Relaxed structures from a DFT study of an adlayer of CH2CHCH2 on Si-terminated PtSi(011) (axes b < a < c)

They can include metastable forms and reference structures, such as a clean host or a free molecule. Learned potentials proposed many of the starting structures, and made any amorphous part.

A slab (C36H60Pt48Si48), relaxed in rev-vdW-DF2 with the first 48 atoms held:
192
Lattice="13.2958 0 0 -5.9615 11.8844 0 0 0 27.5" pbc="T T F"
Si 6.135 1.099 6
Si 12.101 1.52 6
Si 1.321 4.07 6
Si 7.286 4.491 6
Si -3.494 7.041 6
Si 2.472 7.462 6
Si 4.988 10.012 6
Si -2.342 10.433 6
Pt 3.877 0.831 6.859
Pt 8.06 2.352 6.859
Pt -0.938 3.802 6.859
Pt 3.245 5.323 6.859
Pt 7.544 6.773 6.859
Pt -1.569 8.294 6.859
Pt 2.729 9.744 6.859
Pt 6.912 11.265 6.859
Pt 10.164 0.376 7.21
Pt 1.167 1.826 7.21
Pt 5.35 3.347 7.21
Pt 9.648 4.797 7.21
Pt 0.535 6.318 7.21
Pt 4.834 7.768 7.21
Pt -4.279 9.289 7.21
Pt 0.019 10.739 7.21
Si 7.906 0.108 8.069
Si 10.422 2.658 8.069
Si 3.091 3.079 8.069
Si 5.607 5.629 8.069
Si -1.723 6.051 8.069
Si 0.793 8.601 8.069
Si 6.758 9.022 8.069
Si -4.021 11.572 8.069
Si 4.608 0.151 9.099
Si 7.124 2.701 9.099
Si -0.206 3.122 9.099
Si 2.31 5.672 9.099
Si 8.275 6.093 9.099
Si -2.505 8.643 9.099
Si 3.461 9.065 9.099
Si 5.977 11.615 9.099
Pt 0.567 0.984 9.958
Pt 4.866 2.433 9.958
Pt 9.049 3.955 9.958
Pt 0.051 5.405 9.958
Pt 4.234 6.926 9.958
Pt 8.533 8.376 9.958
Pt -0.58 9.897 9.958
Pt 3.719 11.347 9.958
Pt 2.121 3.447 10.221
Pt -2.688 6.39 10.22
Pt 6.955 0.455 10.265
Pt 11.155 1.972 10.262
Pt 6.375 4.958 10.285
Pt 1.555 7.904 10.274
Pt 5.805 9.379 10.264
Pt -3.261 10.87 10.308
Si -0.704 7.598 11.011
Si 2.858 1.307 11.071
Si -1.948 4.245 11.144
Si 4.106 4.64 11.068
Si 7.801 10.528 11.08
Si 8.867 1.689 11.166
Si 6.539 7.243 11.184
Si 1.747 10.194 11.185
Si -0.489 1.252 12.242
Si -1.633 10.131 12.25
Si 5.516 1.637 12.266
Si 7.983 4.162 12.332
Si 0.615 4.615 12.319
Si 3.113 7.164 12.278
Si 9.086 7.56 12.254
Si 4.341 10.527 12.267
Pt 10.495 0.984 12.926
Pt 1.511 2.401 12.916
Pt 9.975 5.384 12.932
Pt 5.09 8.263 12.877
Pt 5.638 3.963 12.989
Pt 0.803 6.972 13.006
Pt -1.856 7.841 13.047
Pt 0.341 11.318 12.968
Pt 2.914 4.878 13.103
Pt -3.971 9.794 13.136
Pt 6.68 10.88 13.087
Pt 3.552 0.404 13.151
Pt -1.298 3.431 13.415
Pt 7.234 6.385 13.368
Pt 7.824 1.878 13.457
Pt 2.417 9.462 13.495
Si 1.325 0.079 14.106
Si 3.66 2.747 14.101
Si -1.057 5.76 14.147
Si 0.071 9.173 14.114
Si 9.709 3.256 14.222
Si 4.969 6.048 14.199
Si 2.875 11.697 14.256
Si 8.119 8.265 14.722
H 5.733 1.787 14.887
H -0.551 1.573 15.003
H 2.913 7.613 15.104
H 6.067 9.617 15.187
C -0.61 2.613 15.343
H -1.847 9.518 15.342
C 6.705 1.964 15.358
H -3.099 7.218 15.351
C 3.036 8.649 15.432
H 0.401 3.021 15.456
H 8.423 4.587 15.595
H 4.1 8.876 15.556
H 6.734 3.004 15.71
H 5.597 11.703 15.66
C -0.875 9.237 15.79
C 6.889 9.222 15.82
C 9.336 4.055 15.93
H 3.351 5.281 15.862
H 1.334 6.164 15.896
C 1.26 0.351 15.995
C 3.822 2.586 15.999
C -0.858 5.777 16.038
C 4.283 5.855 16.01
C -3.81 7.793 15.975
H 1.537 1.418 16.091
H 10.097 4.834 16.069
H -0.962 8.185 16.084
C 3.418 11.847 16.069
H 4.068 1.538 16.241
H 4.743 3.147 16.23
H -3.333 8.764 16.18
H 7.471 10.069 16.21
H 0.819 11.827 16.163
H 9.143 1.021 16.273
H -2.818 11.128 16.302
H 0.25 0.297 16.422
H -1.213 4.798 16.395
H 7.001 5.52 16.393
H 3.922 6.828 16.375
C 6.729 0.992 16.465
H -1.577 6.488 16.478
C 4.843 11.616 16.451
H 10.971 2.163 16.624
C 11.968 2.601 16.62
H 2 3.773 16.557
C 0.512 6.01 16.607
H 5.655 7.621 16.645
H 1.237 8.6 16.666
C 2.302 8.808 16.694
H 2.767 11.256 16.727
C -3.732 11.45 16.807
C 2.752 3.07 16.931
C 6.353 8.403 16.931
H -0.855 11.148 16.878
C -0.69 10.079 17.001
C 5.06 5.25 17.131
H 8.37 2.511 17.172
C 9.046 3.36 17.213
C 6.383 5.169 17.221
H 8.627 6.23 17.306
C 9.277 7.102 17.281
C 5.228 11.431 17.715
C 6.548 1.263 17.767
C -0.8 2.947 17.803
H 0.198 3.372 17.881
C 0.77 6.031 17.918
C 2.868 9.035 17.89
H 4.441 4.902 17.968
H 3.941 9.199 17.993
H 6.279 11.346 17.989
H 6.457 2.287 18.137
H 6.889 4.781 18.104
C -3.883 11.193 18.111
C 2.749 2.741 18.228
C 6.673 8.521 18.222
C -0.469 9.61 18.234
H 1.779 6.208 18.295
C 9.482 3.74 18.418
C -3.393 7.453 18.413
H -0.309 8.546 18.428
H 6.484 0.46 18.504
H -2.731 8.32 18.456
H 4.504 11.386 18.532
H 3.499 2.06 18.64
H 10.155 4.589 18.551
H 7.387 9.268 18.573
H -1.362 2.809 18.728
H -0.023 5.884 18.658
H -3.119 10.659 18.675
H -4.773 11.523 18.655
H 2.262 9.056 18.799
H 2.004 3.133 18.923
H 6.26 7.836 18.966
H -0.422 10.283 19.093
H 9.178 3.196 19.316
H 9.744 6.898 19.34

A slab (C39H65Pt48Si48), relaxed in rev-vdW-DF2 with the first 48 atoms held:
200
Lattice="13.2958 0 0 -5.9615 11.8844 0 0 0 27.5" pbc="T T F"
Si 6.135 1.099 6
Si 12.101 1.52 6
Si 1.321 4.07 6
Si 7.286 4.491 6
Si -3.494 7.041 6
Si 2.472 7.462 6
Si 4.988 10.012 6
Si -2.342 10.433 6
Pt 3.877 0.831 6.859
Pt 8.06 2.352 6.859
Pt -0.938 3.802 6.859
Pt 3.245 5.323 6.859
Pt 7.544 6.773 6.859
Pt -1.569 8.294 6.859
Pt 2.729 9.744 6.859
Pt 6.912 11.265 6.859
Pt 10.164 0.376 7.21
Pt 1.167 1.826 7.21
Pt 5.35 3.347 7.21
Pt 9.648 4.797 7.21
Pt 0.535 6.318 7.21
Pt 4.834 7.768 7.21
Pt -4.279 9.289 7.21
Pt 0.019 10.739 7.21
Si 7.906 0.108 8.069
Si 10.422 2.658 8.069
Si 3.091 3.079 8.069
Si 5.607 5.629 8.069
Si -1.723 6.051 8.069
Si 0.793 8.601 8.069
Si 6.758 9.022 8.069
Si -4.021 11.572 8.069
Si 4.608 0.151 9.099
Si 7.124 2.701 9.099
Si -0.206 3.122 9.099
Si 2.31 5.672 9.099
Si 8.275 6.093 9.099
Si -2.505 8.643 9.099
Si 3.461 9.065 9.099
Si 5.977 11.615 9.099
Pt 0.567 0.984 9.958
Pt 4.866 2.433 9.958
Pt 9.049 3.955 9.958
Pt 0.051 5.405 9.958
Pt 4.234 6.926 9.958
Pt 8.533 8.376 9.958
Pt -0.58 9.897 9.958
Pt 3.719 11.347 9.958
Pt 2.117 3.45 10.225
Pt -2.672 6.389 10.229
Pt 6.984 0.442 10.273
Pt 11.172 1.985 10.255
Pt 6.338 4.961 10.302
Pt 5.79 9.399 10.267
Pt -3.268 10.862 10.294
Pt 1.555 7.922 10.373
Si 2.875 1.305 11.029
Si -0.697 7.598 11.046
Si 6.509 7.26 11.119
Si 7.791 10.546 11.065
Si 8.887 1.693 11.163
Si -1.918 4.246 11.173
Si 4.065 4.645 11.178
Si 1.811 10.192 11.289
Si -0.46 1.305 12.239
Si 5.552 1.606 12.206
Si 9.105 7.578 12.201
Si -1.643 10.1 12.215
Si 8.013 4.133 12.268
Si 0.703 4.645 12.316
Si 3.095 7.144 12.307
Si 4.346 10.556 12.281
Pt 10.553 1.032 12.892
Pt 1.577 2.365 12.899
Pt 9.96 5.401 12.906
Pt 5.05 8.269 12.864
Pt 0.312 11.303 12.91
Pt 5.719 3.877 13.021
Pt 3.553 0.347 13.089
Pt -1.896 7.864 13.053
Pt -4.01 9.807 13.12
Pt 6.683 10.919 13.074
Pt 7.248 6.361 13.201
Pt 0.859 7.164 13.176
Pt 3.054 4.777 13.415
Pt 7.875 1.878 13.472
Pt -1.267 3.551 13.499
Pt 2.509 9.711 13.75
Si 1.347 0.085 14.113
Si 3.86 2.555 14.115
Si 9.693 3.353 14.24
Si 5.066 6.094 14.187
Si 0.073 9.279 14.161
Si -1.2 5.871 14.25
Si 9.037 0.004 14.418
Si 7.933 8.331 14.582
H 5.858 1.691 14.94
H 0.691 4.744 14.998
H -0.751 1.601 15.07
C 1.563 6.743 15.138
C 1.617 5.295 15.173
H 6.31 10.125 15.184
C -0.505 2.636 15.343
H 0.587 2.739 15.297
H -3.505 7.035 15.296
H 2.547 7.176 15.293
C 6.822 1.843 15.423
H -1.902 9.282 15.362
H 5.602 8.57 15.476
H 8.092 4.459 15.56
H 3.697 8.32 15.595
C 6.533 9.123 15.634
C 2.637 4.516 15.671
H 6.855 2.871 15.799
C -0.896 9.215 15.821
C 3.251 9.304 15.784
H 11.771 -0.001 15.876
H 4.348 0.954 15.89
C 3.816 1.918 15.95
H 2.346 3.502 15.909
C 9.101 4.158 15.914
H 0.86 7.149 15.869
C 9.182 7.722 15.907
C 1.074 0.053 16.015
H 9.676 5.084 15.977
H 4.096 9.966 15.999
H 9.527 1.541 16.125
H 2.762 1.64 16.084
C 5.43 6.062 16.101
H 6.287 6.754 16.149
H -3.472 8.587 16.133
H 7.502 11.322 16.104
C 9.637 0.442 16.167
H 3.473 4.92 16.23
H 5.883 5.057 16.203
C -1.313 5.859 16.205
H -0.806 8.19 16.204
H 0.924 11.678 16.172
H -1.736 4.844 16.299
H 0.779 1.024 16.431
H -3.134 10.633 16.417
C 6.866 0.839 16.502
H -2.127 6.551 16.45
C 11.007 0.136 16.641
C -0.983 2.872 16.711
H -1.064 11.226 16.684
H 1.405 8.702 16.842
H 8.919 0.106 16.92
H 11.245 2.755 16.896
C 2.336 9.261 16.945
C -0.857 10.188 16.941
C -3.85 11.308 16.89
C 4.278 2.678 17.148
H 5.217 3.228 17.057
C 6.862 9.246 17.083
H 0.654 5.45 17.194
H 8.074 6.251 17.156
H 3.729 7.046 17.184
C 8.773 7.09 17.193
H 8.345 2.656 17.331
C 8.998 3.519 17.252
C -0.307 5.95 17.312
C 4.554 6.336 17.29
H 7.872 9.568 17.331
H 0.89 3.203 17.68
C 6.786 1.056 17.823
C -0.193 3.087 17.774
C 11.348 0.14 17.932
H 4.992 8.703 17.948
C 6.028 8.997 18.094
C 2.588 9.803 18.147
C -0.7 9.881 18.232
C -3.8 11.491 18.212
H 6.742 2.052 18.264
C 3.627 2.706 18.314
H 6.415 11.873 18.255
C 9.615 3.926 18.37
H 10.296 4.779 18.39
C 9.254 7.461 18.386
H 3.508 10.35 18.352
H 6.759 0.216 18.518
H 2.694 2.161 18.46
C 4.771 5.805 18.497
C -0.57 6.493 18.506
H -3.36 8.311 18.485
H -0.489 8.863 18.559
H 1.446 0.258 18.723
H 10.609 0.334 18.715
H 5.595 5.109 18.679
H -1.532 6.959 18.725
H -0.608 3.166 18.781
H -3.05 10.993 18.827
H 1.875 9.7 18.966
H -0.753 10.653 19.001
H 6.369 9.083 19.13
H 4.017 3.258 19.169
H 9.456 3.395 19.311
H 0.168 6.455 19.311
H 8.943 6.958 19.304
H 4.143 6.067 19.351

A slab (C39H65Pt48Si48), relaxed in rev-vdW-DF2 with the first 48 atoms held:
200
Lattice="13.2958 0 0 -5.9615 11.8844 0 0 0 27.5" pbc="T T F"
Si 6.135 1.099 6
Si 12.101 1.52 6
Si 1.321 4.07 6
Si 7.286 4.491 6
Si -3.494 7.041 6
Si 2.472 7.462 6
Si 4.988 10.012 6
Si -2.342 10.433 6
Pt 3.877 0.831 6.859
Pt 8.06 2.352 6.859
Pt -0.938 3.802 6.859
Pt 3.245 5.323 6.859
Pt 7.544 6.773 6.859
Pt -1.569 8.294 6.859
Pt 2.729 9.744 6.859
Pt 6.912 11.265 6.859
Pt 10.164 0.376 7.21
Pt 1.167 1.826 7.21
Pt 5.35 3.347 7.21
Pt 9.648 4.797 7.21
Pt 0.535 6.318 7.21
Pt 4.834 7.768 7.21
Pt -4.279 9.289 7.21
Pt 0.019 10.739 7.21
Si 7.906 0.108 8.069
Si 10.422 2.658 8.069
Si 3.091 3.079 8.069
Si 5.607 5.629 8.069
Si -1.723 6.051 8.069
Si 0.793 8.601 8.069
Si 6.758 9.022 8.069
Si -4.021 11.572 8.069
Si 4.608 0.151 9.099
Si 7.124 2.701 9.099
Si -0.206 3.122 9.099
Si 2.31 5.672 9.099
Si 8.275 6.093 9.099
Si -2.505 8.643 9.099
Si 3.461 9.065 9.099
Si 5.977 11.615 9.099
Pt 0.567 0.984 9.958
Pt 4.866 2.433 9.958
Pt 9.049 3.955 9.958
Pt 0.051 5.405 9.958
Pt 4.234 6.926 9.958
Pt 8.533 8.376 9.958
Pt -0.58 9.897 9.958
Pt 3.719 11.347 9.958
Pt 2.119 3.449 10.241
Pt -2.666 6.388 10.217
Pt 6.982 0.435 10.253
Pt 11.187 1.953 10.294
Pt 6.345 4.974 10.286
Pt 5.776 9.4 10.284
Pt -3.273 10.881 10.31
Pt 1.556 7.922 10.379
Si -0.701 7.609 11.046
Si 2.859 1.308 11.078
Si 8.937 1.64 11.064
Si 6.5 7.277 11.121
Si 7.784 10.547 11.076
Si -1.916 4.25 11.172
Si 4.063 4.647 11.158
Si 1.822 10.184 11.311
Si 5.521 1.598 12.191
Si 8.034 4.241 12.208
Si 9.126 7.638 12.201
Si -1.669 10.154 12.242
Si -0.577 1.328 12.285
Si 0.698 4.623 12.301
Si 3.111 7.127 12.305
Si 4.308 10.566 12.303
Pt 1.487 2.335 12.897
Pt 9.991 5.462 12.902
Pt 5.051 8.252 12.938
Pt 0.323 11.289 12.87
Pt 5.74 3.92 12.97
Pt 10.402 1.027 13.07
Pt 7.796 1.981 13.092
Pt -1.882 7.913 13.051
Pt -4.018 9.873 13.142
Pt 6.631 10.936 13.06
Pt 3.539 0.41 13.193
Pt 7.273 6.421 13.198
Pt 0.873 7.1 13.163
Pt 3.076 4.694 13.406
Pt -1.281 3.57 13.495
Pt 2.564 9.688 13.78
Si 1.274 0.123 14.143
Si 4.056 2.565 14.142
Si 9.643 3.3 14.094
Si 0.129 9.24 14.097
Si -1.166 5.893 14.239
Si 5.098 6.036 14.185
Si 7.973 8.373 14.604
Si 3.125 11.772 14.875
H 0.714 4.615 14.958
H 12.393 1.669 15.127
C 1.646 5.149 15.149
C 1.614 6.606 15.109
H 5.974 9.762 15.094
H 8.131 4.694 15.203
H 2.621 7.001 15.208
H 9.778 6.962 15.242
H 7.352 1.546 15.377
C -0.675 2.701 15.413
H 0.414 2.794 15.45
H 5.468 11.685 15.607
H 5.485 1.565 15.743
C 8.966 4.168 15.709
C 2.66 4.363 15.664
H 3.562 8.127 15.712
C 6.749 9.307 15.744
H 0.732 11.826 15.679
C 9.288 7.742 15.848
H -1.24 8.285 15.786
C 3.247 9.17 15.794
C 7.576 0.571 15.878
C 4.672 2.277 15.947
H 2.402 3.333 15.909
H 6.074 4.73 15.947
H 9.73 4.931 15.899
H 0.974 7.046 15.878
H -3.286 8.572 15.935
C -0.506 9.101 15.871
H 4.184 9.725 15.864
H -1.74 10.929 15.92
C 1.004 0.337 16.034
C 5.63 5.734 16.039
H 6.505 6.406 16.077
H 7.378 10.113 16.141
C 10.531 0.103 16.17
H 10.565 1.204 16.208
H 1.426 1.335 16.232
H 3.492 4.783 16.222
C -1.29 5.91 16.189
H -0.064 0.442 16.262
H 5.124 3.208 16.308
H -1.791 4.933 16.297
H -2.05 6.659 16.436
H 0.306 8.718 16.506
H 5.242 7.993 16.592
C -1.175 10.236 16.557
H -3.646 10.517 16.675
H 3.457 0.659 16.757
C -1.232 2.943 16.758
H 7.546 3.046 16.945
H 10.977 2.954 16.877
C 6.1 8.59 16.873
C 3.772 1.682 16.962
C 8.47 3.624 16.989
C 2.477 9.412 17.029
C -4.358 11.266 17.027
H 0.568 5.242 17.207
C 8.95 7.22 17.197
H 2.144 10.435 17.223
C 7.792 0.826 17.338
C -0.269 5.937 17.277
C 4.888 5.85 17.334
H 8.245 6.385 17.257
H 4.088 6.591 17.401
H 8.804 1.091 17.622
C 4.675 11.447 17.565
H 4.706 10.365 17.667
H 0.604 3.014 17.84
C -0.49 3.041 17.872
H 2.486 7.463 17.916
C -1.176 10.376 17.886
C 2.224 8.519 17.997
H 5.828 0.615 18.148
C 3.341 2.25 18.094
C 9.011 3.855 18.193
C 6.411 8.661 18.169
C 6.88 0.816 18.316
H 9.909 4.466 18.32
C -3.788 7.66 18.331
H -3.083 8.496 18.326
C -4.649 11.32 18.331
H 3.619 3.268 18.375
C 5.197 5.159 18.437
C -0.383 6.662 18.396
H -1.743 11.162 18.384
H 6.004 4.421 18.45
H 7.234 9.271 18.534
H -0.6 9.7 18.523
H -1.216 7.348 18.554
H 0.578 0.146 18.722
C 10.783 0.272 18.689
H 10.779 1.363 18.709
H 2.696 1.692 18.776
H -0.946 3.156 18.857
H 5.84 8.093 18.906
H 1.719 8.823 18.916
H -4.183 10.635 19.043
H 8.557 3.445 19.098
H 0.349 6.568 19.2
H 7.184 1.036 19.343
H 9.252 7.224 19.299
H 4.657 5.322 19.373
H 4.936 11.646 19.648

A slab (C39H65Pt48Si48), relaxed in rev-vdW-DF2 with the first 48 atoms held:
200
Lattice="13.2958 0 0 -5.9615 11.8844 0 0 0 27.5" pbc="T T F"
Si 6.135 1.099 6
Si 12.101 1.52 6
Si 1.321 4.07 6
Si 7.286 4.491 6
Si -3.494 7.041 6
Si 2.472 7.462 6
Si 4.988 10.012 6
Si -2.342 10.433 6
Pt 3.877 0.831 6.859
Pt 8.06 2.352 6.859
Pt -0.938 3.802 6.859
Pt 3.245 5.323 6.859
Pt 7.544 6.773 6.859
Pt -1.569 8.294 6.859
Pt 2.729 9.744 6.859
Pt 6.912 11.265 6.859
Pt 10.164 0.376 7.21
Pt 1.167 1.826 7.21
Pt 5.35 3.347 7.21
Pt 9.648 4.797 7.21
Pt 0.535 6.318 7.21
Pt 4.834 7.768 7.21
Pt -4.279 9.289 7.21
Pt 0.019 10.739 7.21
Si 7.906 0.108 8.069
Si 10.422 2.658 8.069
Si 3.091 3.079 8.069
Si 5.607 5.629 8.069
Si -1.723 6.051 8.069
Si 0.793 8.601 8.069
Si 6.758 9.022 8.069
Si -4.021 11.572 8.069
Si 4.608 0.151 9.099
Si 7.124 2.701 9.099
Si -0.206 3.122 9.099
Si 2.31 5.672 9.099
Si 8.275 6.093 9.099
Si -2.505 8.643 9.099
Si 3.461 9.065 9.099
Si 5.977 11.615 9.099
Pt 0.567 0.984 9.958
Pt 4.866 2.433 9.958
Pt 9.049 3.955 9.958
Pt 0.051 5.405 9.958
Pt 4.234 6.926 9.958
Pt 8.533 8.376 9.958
Pt -0.58 9.897 9.958
Pt 3.719 11.347 9.958
Pt 2.105 3.447 10.207
Pt 5.799 9.399 10.246
Pt 6.975 0.445 10.262
Pt 11.172 1.984 10.277
Pt 6.37 4.955 10.258
Pt -2.671 6.392 10.259
Pt -3.276 10.87 10.296
Pt 1.541 7.893 10.362
Si 4.09 4.642 11.016
Si 2.843 1.316 11.055
Si 8.897 1.677 11.145
Si 6.541 7.256 11.115
Si -0.686 7.577 11.097
Si 7.774 10.554 11.102
Si -1.913 4.248 11.206
Si 1.777 10.172 11.231
Si 5.5 1.588 12.214
Si 9.128 7.589 12.229
Si -1.682 10.055 12.24
Si -0.492 1.323 12.268
Si 7.961 4.092 12.282
Si 3.107 7.2 12.293
Si 4.339 10.571 12.292
Si 0.587 4.681 12.377
Pt 5.088 8.295 12.813
Pt 1.523 2.438 12.907
Pt 5.65 3.912 12.91
Pt 9.878 5.349 12.908
Pt 0.29 11.248 12.888
Pt 10.523 1.061 12.974
Pt 3.55 0.388 13.109
Pt 2.969 4.867 13.066
Pt -1.852 7.761 13.121
Pt -4.026 9.836 13.091
Pt 6.666 10.941 13.143
Pt 7.265 6.395 13.239
Pt 0.949 7.024 13.243
Pt 7.781 1.805 13.379
Pt -1.311 3.563 13.596
Pt 2.446 9.557 13.614
Si 5.026 6.034 14.019
Si 1.339 0.135 14.107
Si 3.678 2.73 14.098
Si 0.024 9.19 14.137
Si 9.633 3.237 14.265
Si 2.944 11.753 14.292
Si -1.613 5.772 14.503
Si 7.852 8.401 14.649
H 5.662 1.475 14.765
H -0.44 1.677 15.107
C 6.596 1.807 15.236
H 0.309 5.364 15.154
C 0.848 6.332 15.294
H 5.451 8.542 15.298
H -1.961 9.662 15.345
H 6.189 10.134 15.335
C -0.45 2.732 15.425
H 3.255 7.92 15.404
H 6.511 2.868 15.482
H 0.586 3.089 15.478
H 2.633 5.2 15.569
H -3.24 7.879 15.554
C 3.038 8.967 15.642
C 6.335 9.073 15.667
H 7.872 3.843 15.767
C -0.993 9.349 15.768
H 9.172 4.971 15.941
C 4.933 5.931 15.909
H 0.222 7.021 15.861
H 3.961 9.498 15.881
H 11.526 0.226 16.032
C 1.639 0.406 15.973
H 1.682 1.504 16.047
C 3.945 2.608 16
C 8.95 3.9 15.978
H 2.688 0.081 16.105
C 9.318 0.149 16.104
C 1.992 5.902 16.105
C -4.141 8.259 16.06
H -1.143 8.301 16.084
H 8.983 1.195 16.159
H 4.287 1.584 16.211
H 4.842 3.227 16.161
H 4.233 5.137 16.171
H 7.106 6.088 16.237
H 0.7 11.785 16.234
H 4.469 6.857 16.27
H -3.932 9.323 16.277
C 6.69 0.973 16.435
C -1.911 5.766 16.413
H -2.136 4.697 16.542
H -2.839 6.321 16.555
C 10.673 0.091 16.704
H 11.127 2.505 16.743
C -1.119 2.794 16.73
C 6.187 5.679 16.661
H 1.159 8.515 16.655
H 2.664 11.469 16.737
H 2.068 3.557 16.774
C 2.124 9.001 16.788
H 7.112 11.487 16.842
C -0.738 10.159 17.002
C 2.947 2.98 17.056
C -5.172 11.796 17.09
C 6.433 9.045 17.154
H 8.564 6.495 17.259
C 8.897 7.531 17.338
C 9.18 3.352 17.352
C 2.205 6.14 17.407
H 0.283 10.275 17.35
H 8.979 2.29 17.497
C -0.958 6.09 17.501
H -2.768 10.541 17.498
H -0.155 5.366 17.626
H 7.289 9.567 17.569
C 6.643 1.389 17.709
H 4.685 7.948 17.744
C 6.203 5.029 17.829
C -1.717 10.666 17.753
C -0.544 3.035 17.914
H 3.042 5.675 17.93
C 10.85 0.027 18.028
H 6.635 2.449 17.968
H 0.512 3.28 18.016
H 1.568 6.791 17.996
C 5.595 8.475 18.025
C 2.414 9.473 18.013
H 3.385 9.909 18.241
C 3.135 2.682 18.347
H 5.283 4.618 18.258
H -1.814 7.859 18.341
C 9.518 4.042 18.449
H 7.121 4.892 18.401
H 9.744 5.108 18.449
C -1.038 7.099 18.379
C -4.795 11.753 18.373
H 11.833 0.097 18.486
H 6.614 0.672 18.534
C 9.072 8.01 18.574
H 2.152 0.195 18.702
H 4.014 2.122 18.678
H -1.499 11.209 18.675
H 4.035 11.834 18.706
H -1.128 2.983 18.836
H -3.909 9.039 18.762
H 1.696 9.39 18.833
H 2.42 2.987 19.114
H 5.809 8.523 19.096
H -0.306 7.186 19.186
H -5.48 11.405 19.15
H 9.597 3.528 19.409
H 8.876 7.386 19.448
